Relaxed surfaces of Li2TaBiO6 (Pc)

Miller indices refer to the conventional cell with roughly a = 15.2 Å, b = 5.2 Å, c = 5.5 Å, beta = 95.2°. A slab's termination, or an adsorbate's site, needn't be the most stable one. Unless it was free, the lattice is the bulk crystal's, which may come from another functional.

A (010) slab (8 Bi, 16 Li, 48 O and 8 Ta atoms), relaxed in r2SCAN+rVV10 with the first 34 atoms held:
80
Lattice="5.5363 0 0 -1.3185 15.152 0 0 0 25.9775" pbc="T T F"
O 2.93 7.211 10.926
O 5.19 1.816 10.953
O 4.49 9.605 10.995
Li 3.014 1.461 11.691
Bi 5.175 3.741 11.69
Li 2.71 5.409 11.684
Bi 4.865 7.604 11.701
Li 2.389 9.354 11.666
Ta -0.941 11.408 11.7
Li 2.038 12.982 11.699
Ta -1.276 15.116 11.672
O 4.21 13.301 12.331
O 3.248 3.279 12.451
O 4.731 5.681 12.5
O 2.745 11.065 12.645
O 1.536 0.518 12.73
O 0.975 8.385 12.662
O 4.304 0.518 13.248
O 3.743 8.385 13.315
O -0.023 11.065 13.332
O 0.48 3.279 13.526
O 1.963 5.681 13.477
O 1.442 13.301 13.647
Li 0.246 1.461 14.286
Bi 2.406 3.741 14.288
Li -0.059 5.409 14.294
Bi 2.096 7.604 14.276
Li -0.379 9.354 14.311
Ta 1.827 11.408 14.277
Li -0.73 12.982 14.278
Ta 1.492 15.116 14.305
O 2.421 1.816 15.024
O 1.722 9.605 14.983
O 0.162 7.211 15.052
O 3.404 11.439 7.747
O 3.803 8.126 8.049
O 4.162 0.481 8.18
O 0.549 3.313 8.179
O 1.871 5.713 8.249
O 1.204 13.246 8.44
Li -0.105 5.387 8.762
Ta 2.093 11.555 8.912
Li 0.008 1.571 8.952
Bi 2.198 7.618 9.022
Bi 2.232 3.756 9.103
Li -0.523 9.219 9.067
O 1.449 9.704 9.141
Li -0.7 12.933 9.153
Ta 1.536 15.039 9.223
O 2.317 1.748 9.743
O 0.233 7.274 9.81
O 3.997 4.467 9.943
O -0.461 14.747 9.994
O 3.251 12.057 10.277
O 0.477 11.904 10.596
O 1.259 4.553 10.763
O 2.379 14.696 10.837
O -0.389 14.696 15.14
O 4.027 4.553 15.215
O 3.245 11.904 15.381
O 0.482 12.057 15.7
O 1.229 4.467 16.035
O 2.307 14.747 15.983
O 5.085 1.748 16.235
O 3.001 7.274 16.168
O 4.217 9.704 16.836
Li 2.068 12.933 16.824
Ta -1.232 15.039 16.755
Bi 5 3.756 16.875
Li 2.245 9.219 16.91
Li 2.776 1.571 17.025
Bi -0.57 7.618 16.955
Ta -0.676 11.555 17.065
Li 2.663 5.387 17.215
O 3.972 13.246 17.538
O 4.639 5.713 17.728
O 1.394 0.481 17.797
O 3.317 3.313 17.799
O 1.035 8.126 17.928
O 0.636 11.439 18.231

A (010) slab (12 Bi, 24 Li, 72 O and 12 Ta atoms), relaxed in r2SCAN+rVV10 with the first 52 atoms held:
120
Lattice="5.5363 0 0 -1.3185 15.152 0 0 0 31.1724" pbc="T T F"
O 4.21 13.301 12.331
O 3.248 3.279 12.451
O 4.731 5.681 12.5
O 2.745 11.065 12.645
O 1.536 0.518 12.73
O 0.975 8.385 12.662
O 4.304 0.518 13.248
O 3.743 8.385 13.315
O -0.023 11.065 13.332
O 0.48 3.279 13.526
O 1.963 5.681 13.477
O 1.442 13.301 13.647
Li 0.246 1.461 14.286
Bi 2.406 3.741 14.288
Li -0.059 5.409 14.294
Bi 2.096 7.604 14.276
Li -0.379 9.354 14.311
Ta 1.827 11.408 14.277
Li -0.73 12.982 14.278
Ta 1.492 15.116 14.305
O 2.421 1.816 15.024
O 1.722 9.605 14.983
O 0.162 7.211 15.052
O -0.348 14.728 15.24
O 4.02 4.548 15.29
O 3.336 11.958 15.308
O 1.252 4.548 15.882
O 0.568 11.958 15.864
O 2.42 14.728 15.933
O 5.19 1.816 16.148
O 2.93 7.211 16.121
O 4.49 9.605 16.189
Li 3.014 1.461 16.886
Bi 5.175 3.741 16.885
Li 2.71 5.409 16.879
Bi 4.865 7.604 16.896
Li 2.389 9.354 16.861
Ta -0.941 11.408 16.895
Li 2.038 12.982 16.894
Ta -1.276 15.116 16.867
O 4.21 13.301 17.526
O 3.248 3.279 17.646
O 4.731 5.681 17.695
O 2.745 11.065 17.84
O 1.536 0.518 17.925
O 0.975 8.385 17.857
O 4.304 0.518 18.443
O 3.743 8.385 18.51
O -0.023 11.065 18.527
O 0.48 3.279 18.721
O 1.963 5.681 18.672
O 1.442 13.301 18.842
O 3.502 11.553 7.78
O 3.81 8.145 8.01
O 4.159 0.468 8.197
O 0.55 3.327 8.178
O 1.883 5.726 8.252
O 1.203 13.228 8.447
Li -0.095 5.369 8.721
Ta 2.131 11.565 8.894
Li -0.004 1.582 8.956
Bi 2.214 7.642 8.998
Li -0.521 9.256 9.004
O 1.442 9.734 8.985
Li -0.753 12.909 9.006
Bi 2.227 3.762 9.118
Ta 1.534 15.029 9.245
O 2.296 1.738 9.749
O 0.249 7.308 9.77
O 4 4.47 9.927
O -0.465 14.728 9.993
O 3.272 12.037 10.293
O 0.541 11.865 10.62
O 1.247 4.555 10.77
O 2.379 14.662 10.847
O 5.118 1.816 10.945
O 2.943 7.245 10.909
O 4.411 9.594 10.948
Li 3.015 1.467 11.691
Bi 5.145 3.734 11.683
Li 2.669 5.479 11.707
Bi -0.652 7.616 11.652
Ta -0.894 11.414 11.687
Li 2.05 12.848 11.71
Ta -1.261 15.101 11.673
Li 2.522 9.323 11.859
Li -0.246 9.323 19.313
Li 0.247 1.467 19.481
Bi 2.377 3.734 19.489
Li -0.099 5.479 19.465
Bi 2.116 7.616 19.521
Ta 1.875 11.414 19.485
Li -0.719 12.848 19.463
Ta 1.508 15.101 19.5
O 2.35 1.816 20.228
O 1.643 9.594 20.224
O 0.175 7.245 20.264
O -0.389 14.662 20.325
O 4.015 4.555 20.402
O 3.309 11.865 20.552
O 0.504 12.037 20.88
O 1.232 4.47 21.246
O 2.304 14.728 21.179
O 5.064 1.738 21.423
O 3.017 7.308 21.402
Ta -1.234 15.029 21.927
Bi 4.996 3.762 22.054
Li 2.765 1.582 22.216
Bi -0.554 7.642 22.174
Li 2.247 9.256 22.169
O 4.21 9.734 22.187
Li 2.015 12.909 22.166
Ta -0.638 11.565 22.278
Li 2.673 5.369 22.451
O 3.971 13.228 22.726
O 4.651 5.726 22.92
O 1.39 0.468 22.976
O 3.318 3.327 22.995
O 1.042 8.145 23.162
O 0.734 11.553 23.392
